Relaxed structures from a DFT study of interstitial H in amorphous In-Ga-Zn oxide (In:Ga:Zn = 1:2:1)

They can include metastable forms and reference structures, such as a clean host or a free molecule. Learned potentials proposed many of the starting structures, and made any amorphous part.

A periodic cell (Ga36HIn18O99Zn18, charge +1), relaxed in HSE06:
172
Lattice="12.9293 0 0 0 12.9293 0 0 0 12.9293" pbc="T T T"
Zn 5.081 2.257 0.011
O 11.403 5.938 0.01
O 7.406 6.362 0.152
O 6.24 11.267 0.181
Ga 4.827 12.481 0.436
In 5.644 5.373 0.46
Zn 12.621 7.378 0.479
Ga 2.496 10.874 0.492
In 9.377 5.89 0.592
O 4.425 7.503 0.697
Ga 7.947 11.938 0.71
O 0.949 4.066 0.782
In 5.354 9.402 0.798
O 0.725 0.788 1.066
O 3.67 4.778 1.108
O 11.52 9.014 1.052
Ga 12.023 1.615 1.269
O 10.336 0.997 1.399
O 9.284 7.899 1.372
O 5.118 0.989 1.516
In 2.737 6.704 1.601
O 4.047 10.984 1.554
O 1.183 11.005 1.728
O 1.043 7.816 1.789
Zn 0.132 9.538 2.192
O 7.545 2.3 2.471
O 6.057 4.872 2.459
O 9.156 4.946 2.463
O 7.866 12.41 2.518
Ga 0.85 12.641 2.518
Ga 0.906 3.644 2.64
Zn 7.827 8.119 2.637
O 6.114 8.87 2.598
Ga 10.471 8.727 2.656
Zn 9.132 1.225 2.846
O 12.375 2.525 2.826
Ga 7.614 4.044 2.987
Ga 6.184 1.119 3.074
In 4.17 4.289 3.233
O 9.005 9.688 3.169
O 2.491 2.894 3.263
H 1.095 7.923 3.443
Zn 3.698 11.489 3.427
O 11.056 7.124 3.515
O 12.253 12.772 3.484
O 3.315 6.193 3.598
O 0.49 5.089 3.655
O 11.851 9.571 3.781
O 2.191 12.814 3.758
O 4.945 2.467 3.872
Ga 9.708 5.904 3.93
Ga 8.332 11.187 3.88
O 4.755 0.025 4.082
Ga 3.333 1.416 4.136
O 8.362 7.092 4.221
Ga 5.666 9.368 4.306
O 1.031 8.03 4.431
O 3.884 9.833 4.392
Ga 11.864 1.556 4.465
O 10.037 1.74 4.502
O 6.699 10.819 4.696
O 7.06 1.054 4.844
O 7.67 4.125 4.837
Ga 12.043 7.872 4.909
In 11.666 11.331 4.945
O 9.636 11.902 4.935
Zn 12.053 4.646 5.097
In 1.703 5.98 5.108
Zn 4.682 6.608 5.19
O 10.183 4.912 5.366
O 6.031 7.91 5.356
O 12.706 2.9 5.476
O 4.81 4.696 5.504
In 6.085 2.975 5.559
In 2.415 9.237 5.68
Zn 1.316 12.641 5.736
O 0.889 10.699 5.759
In 5.946 12.447 5.837
In 8.877 0.769 5.926
O 2.507 1.399 5.941
Ga 7.788 7.502 5.874
O 12.354 0.394 5.975
O 12.679 6.356 5.98
O 3.06 7.251 6.222
O 2.098 4.358 6.355
Ga 8.682 4.374 6.424
O 11.073 8.352 6.402
Ga 1.26 2.774 6.498
O 5.005 1.652 6.954
O 8.04 6.073 7.034
O 8.174 8.949 6.964
O 4.32 11.9 6.971
O 7.701 12.334 6.958
Zn 3.754 4.769 7.139
O 11.45 11.222 7.07
O 7.456 2.89 7.179
Ga 3.515 0.56 7.443
Ga 11.429 0.104 7.585
O 9.962 1.219 7.708
In 10.104 9.717 7.667
O 2.457 9.427 7.793
O 1.741 12.487 7.783
In 12.173 7.155 7.868
O 4.967 8.526 8.002
In 0.631 10.622 7.971
O 9.515 4.27 8.143
Ga 3.266 7.583 8.194
Ga 6.769 8.78 8.23
Zn 4.387 10.404 8.187
Ga 6.176 2.162 8.332
O 0.957 2.466 8.282
O 1.201 6.874 8.534
O 4.029 5.89 8.579
O 12.055 9.176 8.71
Ga 7.705 11.871 8.72
Ga 8.781 6.047 8.781
Ga 9.759 2.648 8.95
O 6.463 10.486 8.851
O 9.436 11.102 9.049
O 6.602 0.571 9.094
Ga 1.2 0.794 9.089
O 12.371 12.901 9.126
O 10.551 6.662 9.182
O 3.184 1.079 9.282
O 7.767 7.709 9.337
O 5.189 3.305 9.386
Zn 0.163 3.555 9.712
Zn 5.435 5.203 9.702
O 11.36 2.559 9.825
O 7.601 5.298 10.123
O 4.056 10.894 10.128
Zn 3.443 2.895 10.188
O 3.068 7.986 10.209
O 0.995 10.417 10.18
O 8.462 2.406 10.402
In 1.371 6.28 10.459
Ga 12.396 9.42 10.516
Ga 2.661 9.771 10.581
Zn 3.847 12.742 10.601
Ga 11.88 1.011 10.711
O 2.005 4.186 10.652
O 12.441 5.15 10.673
O 7.748 11.767 10.724
Zn 6.143 10.523 10.837
O 0.807 1.176 10.89
In 7.123 0.801 11.043
Ga 11.158 6.586 10.998
Ga 9.635 11.396 10.99
O 10.381 0.166 11.323
Ga 7.801 3.933 11.336
In 7.263 7.284 11.27
O 12.675 7.76 11.306
O 10.919 10.049 11.342
O 5.225 6.166 11.367
O 5.202 0.58 11.749
O 9.613 7.505 11.714
O 5.843 8.837 11.731
Ga 3.954 7.447 11.781
O 3.256 2.59 12.261
O 6.271 3.606 12.311
O 2.374 6.282 12.317
O 2.818 9.437 12.396
Zn 1.89 1.176 12.507
O 11.746 2.376 12.514
O 9.218 3.99 12.495
Zn 12.267 4.238 12.509
O 3.013 12.422 12.538
In 9.647 1.891 12.565
Ga 2.445 4.276 12.598
Ga 10.011 9.069 12.785
O 9.037 10.686 12.827
O 7.959 0.713 12.894

A periodic cell (Ga36HIn18O99Zn18, charge +1), relaxed in r2SCAN:
172
Lattice="12.9293 0 0 0 12.9293 0 0 0 12.9293" pbc="T T T"
Zn 5.078 2.251 0.008
O 7.414 6.35 0.081
O 6.208 11.245 0.143
Zn 12.666 7.634 0.331
Ga 4.77 12.448 0.434
In 5.635 5.383 0.48
Ga 2.441 10.784 0.545
In 9.403 5.932 0.594
O 11.65 5.841 0.74
O 4.455 7.438 0.693
Ga 7.911 11.937 0.695
O 0.968 3.932 0.752
In 5.33 9.375 0.795
O 0.67 0.63 1.023
O 11.543 9.106 0.97
O 3.667 4.723 1.113
Ga 11.998 1.507 1.27
O 9.279 7.951 1.337
O 10.284 0.946 1.399
O 5.091 0.973 1.499
O 1.149 7.853 1.544
In 2.732 6.65 1.6
O 4.031 10.951 1.564
H 11.927 5.726 1.669
O 1.206 10.829 1.88
O 7.543 2.322 2.442
O 6.061 4.904 2.479
O 9.158 4.988 2.47
O 7.771 12.441 2.505
Ga 0.812 12.515 2.516
Ga 0.902 3.59 2.622
Zn 7.883 8.231 2.634
Ga 10.576 8.844 2.571
O 6.126 8.87 2.596
O 12.345 2.501 2.78
Zn 0.641 9.204 2.785
Zn 9.125 1.267 2.861
Ga 6.204 1.078 3.035
Ga 7.622 4.065 2.982
O 9.07 9.79 3.084
In 4.168 4.271 3.25
O 2.481 2.873 3.258
Zn 3.658 11.467 3.432
O 0.431 5.116 3.504
O 11.073 7.184 3.454
O 12.219 12.788 3.471
O 3.342 6.201 3.591
O 2.164 12.806 3.743
O 4.949 2.438 3.842
O 11.862 9.623 3.781
Ga 9.717 5.991 3.919
Ga 8.324 11.226 3.863
Ga 3.331 1.392 4.11
O 4.744 12.922 4.065
O 8.362 7.169 4.212
Ga 5.65 9.37 4.3
Ga 11.848 1.565 4.445
O 3.868 9.821 4.396
O 10.021 1.801 4.506
O 1.02 8.162 4.469
O 6.715 10.8 4.701
O 7.054 1.051 4.818
O 7.663 4.127 4.833
Ga 12.065 7.939 4.871
In 11.639 11.357 4.949
O 9.612 11.964 4.923
Zn 12.036 4.656 5.021
In 1.65 6.098 4.962
Zn 4.682 6.607 5.171
O 12.709 2.927 5.407
O 10.175 4.972 5.354
O 6.004 7.924 5.378
In 6.073 2.963 5.541
O 4.806 4.692 5.489
In 2.382 9.234 5.698
Zn 1.296 12.685 5.713
O 0.878 10.765 5.763
In 5.931 12.438 5.826
In 8.851 0.822 5.944
O 2.5 1.415 5.923
O 12.645 6.35 5.883
Ga 7.764 7.52 5.869
O 12.328 0.431 5.979
O 2.051 4.414 6.197
O 3.075 7.224 6.239
Ga 8.685 4.383 6.397
O 11.042 8.378 6.357
Ga 1.254 2.819 6.456
O 5 1.632 6.937
O 7.989 6.071 7.017
O 8.157 8.957 6.971
O 4.295 11.88 6.963
O 7.689 12.341 6.954
Zn 3.651 4.853 7.057
O 11.424 11.247 7.079
O 7.473 2.856 7.163
Ga 3.496 0.553 7.429
Ga 11.41 0.128 7.592
O 9.945 1.242 7.736
In 10.088 9.722 7.666
In 12.188 7.181 7.752
O 2.447 9.42 7.822
O 1.73 12.516 7.774
In 0.619 10.665 7.958
O 9.504 4.288 8.137
O 4.972 8.495 8.065
O 0.949 2.507 8.247
Ga 3.269 7.574 8.189
Ga 6.775 8.793 8.248
Zn 4.379 10.392 8.179
Ga 6.165 2.158 8.313
O 1.148 6.795 8.508
O 3.953 5.839 8.591
Ga 8.738 6.045 8.747
O 12.069 9.183 8.678
Ga 7.68 11.887 8.719
O 6.436 10.498 8.851
Ga 9.75 2.671 8.967
O 10.526 6.714 9.029
O 9.412 11.122 9.041
O 6.579 0.572 9.088
Ga 1.184 0.834 9.068
O 12.365 12.916 9.134
O 3.17 1.083 9.275
O 5.198 3.253 9.434
O 7.823 7.749 9.368
Zn 5.372 5.146 9.683
O 11.363 2.587 9.84
Zn 0.169 3.516 9.795
O 7.562 5.288 10.085
O 4.034 10.896 10.115
Zn 3.415 2.875 10.167
O 3.012 7.965 10.19
O 0.98 10.454 10.203
O 8.474 2.423 10.438
In 1.381 6.26 10.444
Ga 12.382 9.453 10.484
O 1.921 4.141 10.618
Ga 2.645 9.769 10.571
Zn 3.781 12.732 10.604
Ga 11.867 1.019 10.733
O 7.708 11.786 10.724
Ga 11.179 6.631 10.751
Zn 6.095 10.554 10.849
O 0.802 1.239 10.879
O 12.334 5.169 10.868
In 7.066 0.832 11.043
Ga 9.588 11.395 10.978
In 7.104 7.237 11.21
O 12.684 7.761 11.242
O 10.823 9.966 11.243
O 10.366 0.153 11.319
O 5.175 6.139 11.332
Ga 7.819 3.974 11.358
O 5.141 0.555 11.748
O 5.742 8.827 11.682
O 9.853 7.289 11.824
Ga 3.927 7.464 11.78
O 3.252 2.563 12.224
O 6.297 3.598 12.338
O 2.398 6.213 12.279
O 2.862 9.398 12.382
Zn 1.87 1.145 12.519
O 11.727 2.328 12.526
O 9.295 4.05 12.47
In 9.617 1.889 12.563
Ga 2.446 4.239 12.589
Zn 12.246 4.2 12.603
O 2.944 12.354 12.557
Ga 10.034 9.073 12.785
O 9.015 10.688 12.801
O 7.911 0.725 12.896

A periodic cell (Ga36HIn18O99Zn18, charge +1), relaxed in HSE06:
172
Lattice="12.9293 0 0 0 12.9293 0 0 0 12.9293" pbc="T T T"
O 7.412 6.329 0.059
O 6.227 11.251 0.156
Zn 12.662 7.63 0.334
Ga 4.79 12.448 0.436
In 5.635 5.379 0.474
Ga 2.46 10.782 0.541
In 9.395 5.939 0.594
O 4.446 7.455 0.686
Ga 7.933 11.943 0.688
O 0.973 3.947 0.767
O 11.635 5.842 0.753
In 5.351 9.377 0.795
O 0.662 0.61 1.021
O 11.538 9.099 0.983
O 3.667 4.741 1.103
Ga 12.007 1.512 1.261
O 9.271 7.951 1.334
O 10.293 0.973 1.386
O 5.106 0.97 1.497
O 1.15 7.829 1.549
In 2.743 6.656 1.599
O 4.049 10.942 1.554
H 11.907 5.736 1.68
O 1.234 10.823 1.884
O 7.531 2.326 2.461
O 6.045 4.893 2.467
O 9.13 5.01 2.471
O 7.818 12.43 2.497
Ga 0.81 12.503 2.513
Ga 0.902 3.594 2.633
Ga 10.572 8.831 2.576
O 6.129 8.874 2.594
Zn 7.886 8.222 2.652
Zn 9.112 1.25 2.84
O 12.371 2.476 2.783
Zn 0.635 9.193 2.777
Ga 7.609 4.07 2.988
Ga 6.181 1.11 3.051
O 9.074 9.772 3.098
In 4.163 4.275 3.249
O 2.487 2.882 3.257
Zn 3.66 11.473 3.424
O 0.42 5.101 3.529
O 11.061 7.182 3.468
O 12.226 12.765 3.477
O 3.321 6.19 3.583
O 2.162 12.81 3.737
O 11.862 9.614 3.788
O 4.937 2.448 3.856
Ga 9.706 5.988 3.926
Ga 8.329 11.215 3.854
O 4.737 0.007 4.066
Ga 3.318 1.396 4.116
O 8.363 7.168 4.232
Ga 5.648 9.375 4.295
Ga 11.847 1.552 4.44
O 3.871 9.833 4.408
O 10.02 1.76 4.493
O 1.017 8.156 4.478
O 6.71 10.809 4.685
O 7.045 1.056 4.83
O 7.645 4.129 4.834
Ga 12.061 7.935 4.878
In 11.637 11.348 4.944
O 9.61 11.933 4.934
Zn 12.026 4.649 5.049
In 1.635 6.097 4.964
Zn 4.676 6.61 5.157
O 10.155 4.954 5.348
O 12.693 2.912 5.418
O 6.006 7.926 5.361
O 4.795 4.695 5.476
In 6.06 2.973 5.551
In 2.382 9.221 5.691
Zn 1.293 12.675 5.714
O 0.886 10.747 5.775
In 5.934 12.438 5.813
In 8.856 0.79 5.923
O 2.493 1.415 5.923
O 12.635 6.354 5.891
Ga 7.756 7.526 5.88
O 12.329 0.421 5.968
O 2.031 4.415 6.195
O 3.073 7.221 6.236
Ga 8.662 4.39 6.402
O 11.045 8.379 6.366
Ga 1.245 2.818 6.455
O 4.983 1.657 6.95
Zn 3.632 4.869 7.041
O 7.989 6.081 7.026
O 8.169 8.954 6.984
O 4.317 11.902 6.969
O 7.678 12.351 6.952
O 11.426 11.25 7.066
O 7.429 2.907 7.175
Ga 3.496 0.561 7.426
Ga 11.41 0.13 7.575
O 9.941 1.243 7.713
In 10.1 9.736 7.655
In 12.164 7.176 7.757
O 2.463 9.407 7.806
O 1.73 12.508 7.771
In 0.636 10.648 7.948
O 5.003 8.519 8.046
O 9.49 4.282 8.135
O 0.956 2.505 8.247
Ga 3.328 7.596 8.18
Zn 4.398 10.41 8.184
Ga 6.148 2.173 8.321
Ga 6.8 8.809 8.264
O 1.087 6.765 8.529
O 3.973 5.859 8.567
O 12.07 9.19 8.668
Ga 7.689 11.899 8.716
Ga 8.732 6.038 8.756
O 6.453 10.508 8.865
Ga 9.747 2.667 8.958
O 10.518 6.699 9.04
O 9.41 11.115 9.035
O 12.361 0.002 9.113
O 6.617 0.602 9.091
Ga 1.183 0.829 9.057
O 3.164 1.069 9.274
O 5.177 3.256 9.446
O 7.807 7.738 9.383
Zn 5.363 5.146 9.685
O 11.36 2.583 9.828
Zn 0.161 3.526 9.782
O 7.56 5.285 10.094
O 4.035 10.893 10.114
Zn 3.397 2.861 10.175
O 3.023 7.967 10.178
O 0.985 10.439 10.176
O 8.486 2.431 10.449
In 1.368 6.255 10.444
Ga 12.384 9.45 10.471
O 1.913 4.144 10.629
Ga 2.649 9.766 10.561
Zn 3.795 12.728 10.608
Ga 11.872 1.016 10.712
O 7.729 11.799 10.719
Ga 11.182 6.633 10.755
O 0.801 1.211 10.871
O 12.33 5.172 10.88
Zn 6.126 10.557 10.861
In 7.087 0.833 11.045
Ga 9.604 11.398 10.974
In 7.08 7.232 11.211
O 12.68 7.766 11.241
O 10.839 9.974 11.246
O 10.382 0.153 11.314
O 5.166 6.152 11.335
Ga 7.822 3.978 11.371
O 5.163 0.552 11.746
O 5.776 8.841 11.703
O 9.874 7.294 11.839
Ga 3.9 7.456 11.784
O 3.239 2.562 12.233
O 6.293 3.604 12.339
O 2.391 6.217 12.266
O 2.842 9.398 12.368
Zn 1.862 1.127 12.515
In 9.637 1.896 12.55
O 11.737 2.338 12.524
O 9.29 4.049 12.485
Ga 2.44 4.239 12.592
Zn 12.248 4.212 12.619
O 2.966 12.353 12.565
Ga 10.042 9.075 12.786
O 9.027 10.69 12.791
O 7.94 0.727 12.883
Zn 5.072 2.247 12.927

A periodic cell (Ga36HIn18O99Zn18, charge +1), relaxed in r2SCAN:
172
Lattice="12.9293 0 0 0 12.9293 0 0 0 12.9293" pbc="T T T"
Zn 4.996 2.229 0.04
O 6.154 11.231 0.124
In 5.57 5.326 0.435
Zn 12.612 7.521 0.356
Ga 4.735 12.427 0.431
O 0.748 4.048 0.466
In 9.449 5.887 0.63
Ga 2.43 10.747 0.569
O 4.405 7.36 0.72
Ga 7.842 11.926 0.669
In 5.266 9.325 0.786
O 11.459 9.009 0.976
O 0.705 0.687 1.064
O 3.572 4.67 1.111
Ga 12.07 1.634 1.222
H 0.654 4.709 1.175
O 10.367 1.023 1.433
O 9.182 7.859 1.369
O 5.065 0.938 1.515
O 1.161 7.897 1.456
O 4.01 10.931 1.593
In 2.641 6.56 1.723
O 1.149 10.829 1.859
O 7.574 2.297 2.447
O 6.047 4.874 2.427
O 9.179 4.927 2.493
O 7.7 12.421 2.483
Ga 0.828 12.521 2.518
Ga 10.513 8.747 2.57
O 6.093 8.867 2.601
Zn 7.829 8.183 2.702
Zn 0.58 9.172 2.737
O 12.338 2.524 2.811
Zn 9.185 1.324 2.872
Ga 6.253 1.023 3.008
Ga 7.601 4.048 2.97
O 0.997 5.279 3.104
O 9.044 9.737 3.115
Ga 0.844 3.506 3.348
In 4.163 4.258 3.255
O 2.509 2.797 3.38
Zn 3.676 11.441 3.447
O 11.082 7.111 3.478
O 3.495 6.242 3.644
O 12.277 12.767 3.564
O 4.991 2.416 3.797
O 11.825 9.559 3.758
Ga 8.295 11.214 3.819
O 2.183 12.771 3.758
Ga 9.729 5.921 3.939
Ga 3.411 1.322 4.126
O 4.783 12.884 4.084
O 8.392 7.12 4.247
Ga 5.638 9.356 4.315
Ga 11.837 1.528 4.439
O 3.861 9.81 4.428
O 1.002 8.148 4.473
O 10.049 1.864 4.557
O 6.721 10.779 4.712
O 7.082 1.028 4.823
O 7.638 4.127 4.819
O 9.612 12.033 4.784
Ga 12.061 7.899 4.88
In 11.595 11.28 4.907
In 1.711 6.134 4.969
O 0.023 3.096 5.15
Zn 4.739 6.591 5.202
O 10.093 4.94 5.438
O 6.042 7.924 5.391
In 6.074 2.924 5.516
O 4.819 4.656 5.508
Zn 11.88 4.587 5.639
In 2.362 9.245 5.715
Zn 1.269 12.676 5.702
O 0.817 10.763 5.784
In 8.866 0.803 5.947
O 2.55 1.385 5.926
O 12.673 6.293 5.918
Ga 7.794 7.522 5.895
In 5.971 12.415 5.851
O 12.423 0.677 6.056
O 2.087 4.436 6.219
O 3.095 7.247 6.241
Ga 1.381 2.792 6.441
O 11.092 8.377 6.386
Ga 8.577 4.368 6.457
O 5.032 1.595 6.919
O 7.957 6.072 7.044
O 8.183 8.981 6.968
O 11.323 11.352 6.982
O 4.323 11.86 6.967
O 7.733 12.317 6.977
Zn 3.713 4.862 7.093
O 7.46 2.875 7.164
Ga 3.531 0.524 7.433
Ga 11.419 0.201 7.576
O 9.937 1.287 7.73
In 10.088 9.766 7.67
In 12.181 7.238 7.848
O 2.452 9.453 7.824
O 1.756 12.516 7.755
O 4.971 8.53 8.035
In 0.653 10.692 8
O 9.53 4.301 8.14
O 0.919 2.485 8.179
Ga 3.277 7.594 8.195
Ga 6.775 8.809 8.246
Zn 4.399 10.401 8.211
Ga 6.152 2.181 8.314
O 1.191 6.883 8.458
O 4 5.881 8.6
O 12.062 9.296 8.681
Ga 8.752 6.07 8.767
Ga 7.684 11.915 8.762
O 6.464 10.505 8.899
Ga 9.715 2.693 9.014
O 6.571 0.605 9.1
Ga 1.198 0.823 9.051
O 10.506 6.784 9.115
O 9.411 11.123 9.074
O 12.382 12.884 9.1
O 3.181 1.089 9.255
O 5.155 3.317 9.346
O 7.768 7.715 9.32
Zn 0.16 3.576 9.633
Zn 5.46 5.205 9.68
O 11.381 2.564 9.794
Zn 3.425 2.9 10.134
O 7.58 5.268 10.075
O 4.063 10.889 10.136
O 3.026 7.963 10.211
O 1.025 10.454 10.242
In 1.324 6.282 10.396
O 8.461 2.471 10.475
O 1.944 4.151 10.534
O 12.347 5.19 10.51
Ga 12.386 9.502 10.509
Ga 2.687 9.76 10.607
Zn 3.801 12.725 10.582
Ga 11.891 1.019 10.72
O 7.726 11.87 10.746
O 0.828 1.174 10.855
Ga 11.108 6.667 10.93
Zn 6.186 10.546 10.914
Ga 9.595 11.423 10.99
In 7.034 0.927 11.066
O 12.658 7.799 11.199
O 10.382 0.166 11.307
In 7.285 7.268 11.265
O 10.886 10.077 11.318
O 5.181 6.143 11.361
Ga 7.829 4.088 11.504
O 9.554 7.544 11.684
O 5.111 0.562 11.754
Ga 3.845 7.355 11.819
O 5.964 8.817 11.773
O 3.19 2.563 12.215
Zn 11.968 4.194 12.228
O 6.249 3.498 12.3
O 2.328 6.199 12.253
O 11.758 2.286 12.435
O 2.983 9.394 12.413
Zn 1.875 1.093 12.494
O 9.411 3.964 12.487
Ga 2.4 4.254 12.491
In 9.622 1.829 12.554
O 2.927 12.315 12.566
O 7.509 5.889 12.795
O 11.425 5.992 12.842
Ga 9.973 9.093 12.76
O 8.977 10.697 12.81
O 7.9 0.72 12.917

A periodic cell (Ga36HIn18O99Zn18, charge +1), relaxed in HSE06:
172
Lattice="12.9293 0 0 0 12.9293 0 0 0 12.9293" pbc="T T T"
O 7.358 6.5 0.417
Zn 12.595 7.554 0.369
Ga 4.729 12.479 0.397
O 0.811 4.085 0.497
In 5.609 5.359 0.522
Ga 7.747 11.899 0.534
In 9.403 5.922 0.607
Ga 2.434 10.82 0.563
O 4.386 7.387 0.748
In 5.213 9.362 0.738
O 11.48 9.046 0.996
O 0.651 0.653 1.08
O 3.607 4.686 1.12
Ga 12.036 1.628 1.268
H 0.746 4.692 1.253
O 5.05 0.989 1.469
O 10.332 1.032 1.502
O 1.169 7.852 1.46
O 9.259 7.968 1.471
O 4.025 10.994 1.573
In 2.661 6.556 1.735
O 1.168 10.84 1.859
Zn 7.579 7.62 2.345
O 7.311 12.251 2.301
O 7.64 2.214 2.528
O 6.065 4.816 2.49
O 9.151 4.972 2.49
O 6.225 8.938 2.485
Ga 10.544 8.741 2.622
Ga 0.767 12.502 2.553
Zn 0.661 9.153 2.744
O 12.359 2.484 2.858
Ga 6.204 1.013 2.983
Ga 7.635 3.983 2.996
Zn 9.261 1.251 3.065
O 1.01 5.256 3.115
In 4.143 4.217 3.253
O 2.491 2.769 3.401
Ga 0.838 3.497 3.391
O 9.468 10.06 3.407
Zn 3.64 11.418 3.446
O 11.109 7.13 3.542
O 3.496 6.197 3.645
Ga 8.089 11.235 3.623
O 12.21 12.762 3.607
O 4.954 2.39 3.8
O 11.959 9.544 3.769
O 2.126 12.734 3.786
Ga 9.728 5.968 3.933
O 8.358 7.16 4.143
O 4.736 12.863 4.084
Ga 3.367 1.292 4.166
Ga 5.658 9.292 4.202
O 9.257 12.513 4.297
O 3.882 9.742 4.354
In 10.983 11.275 4.432
Ga 11.864 1.558 4.524
O 1.082 8.102 4.49
O 10.118 2.008 4.738
O 6.696 10.714 4.693
O 7.623 4.102 4.843
O 6.967 1.047 4.861
Ga 12.135 7.939 4.911
In 1.715 6.088 4.992
O 0.005 3.158 5.168
Zn 4.753 6.54 5.196
O 6.046 7.884 5.294
In 6.027 2.918 5.524
O 4.802 4.63 5.527
O 10.058 5.017 5.453
Zn 11.845 4.64 5.648
In 2.46 9.162 5.729
Zn 1.2 12.542 5.708
Ga 7.796 7.532 5.826
In 5.981 12.356 5.811
O 2.526 1.345 5.944
In 8.768 0.938 5.976
O 12.698 6.313 5.954
O 0.994 10.637 5.977
O 12.572 0.788 6.117
O 2.061 4.383 6.234
O 3.138 7.175 6.282
O 11.109 8.363 6.401
Ga 1.328 2.73 6.453
Ga 8.555 4.404 6.458
O 10.915 11.519 6.512
O 8.239 8.942 6.946
O 7.779 12.273 6.891
O 4.947 1.735 7.001
O 4.394 11.904 7.012
O 7.474 2.839 7.147
Zn 3.666 4.842 7.094
O 7.953 6.115 7.051
Ga 11.397 0.153 7.43
Ga 3.526 0.543 7.448
In 10.151 9.857 7.535
O 9.942 1.284 7.715
O 1.805 12.494 7.824
In 12.171 7.272 7.871
O 2.667 9.373 7.868
O 5.117 8.473 8.007
In 0.927 10.584 8.08
O 0.917 2.487 8.215
O 9.47 4.32 8.161
Ga 3.453 7.58 8.223
Zn 4.509 10.377 8.196
Ga 6.166 2.177 8.328
Ga 6.895 8.778 8.258
O 1.137 6.933 8.525
O 4.042 5.83 8.616
O 12.107 9.424 8.624
Ga 7.743 11.884 8.684
Ga 8.765 6.107 8.794
O 6.524 10.481 8.856
O 6.646 0.568 9.018
Ga 1.159 0.811 9.036
Ga 9.733 2.686 8.963
O 9.481 11.139 9.01
O 12.318 12.857 8.994
O 10.535 6.762 9.159
O 3.162 1.104 9.281
O 7.817 7.712 9.406
O 5.288 3.258 9.522
Zn 0.162 3.564 9.676
Zn 5.463 5.174 9.738
O 11.354 2.568 9.815
O 4.099 10.894 10.122
Zn 3.449 2.876 10.152
O 7.635 5.329 10.21
O 3.128 7.947 10.232
O 1.087 10.38 10.262
O 8.444 2.419 10.405
In 1.342 6.274 10.411
O 1.971 4.15 10.537
Ga 12.383 9.502 10.473
Ga 11.819 0.954 10.605
O 12.378 5.179 10.58
Ga 2.77 9.729 10.64
Zn 3.79 12.729 10.581
O 7.764 11.804 10.692
O 0.735 1.114 10.841
Zn 6.129 10.517 10.853
In 7.062 0.824 10.988
Ga 11.121 6.648 10.966
Ga 9.618 11.403 10.952
O 12.636 7.81 11.201
O 10.367 0.156 11.335
O 10.88 10.054 11.305
Ga 7.795 3.911 11.368
O 5.276 6.109 11.42
In 7.278 7.275 11.36
O 5.135 0.618 11.703
O 5.846 8.777 11.72
Ga 3.943 7.336 11.821
O 9.539 7.503 11.768
O 3.168 2.557 12.228
O 2.399 6.193 12.219
Zn 12.045 4.228 12.318
O 6.291 3.606 12.396
Zn 1.802 1.107 12.491
O 11.685 2.362 12.53
O 9.216 4 12.535
Ga 2.44 4.268 12.49
O 3.007 9.45 12.451
O 2.926 12.367 12.537
In 9.611 1.844 12.646
O 7.894 0.713 12.847
Ga 9.988 9.107 12.803
O 8.955 10.681 12.796
Zn 5.015 2.269 12.909
O 11.393 5.995 12.878
O 6.064 11.232 12.87
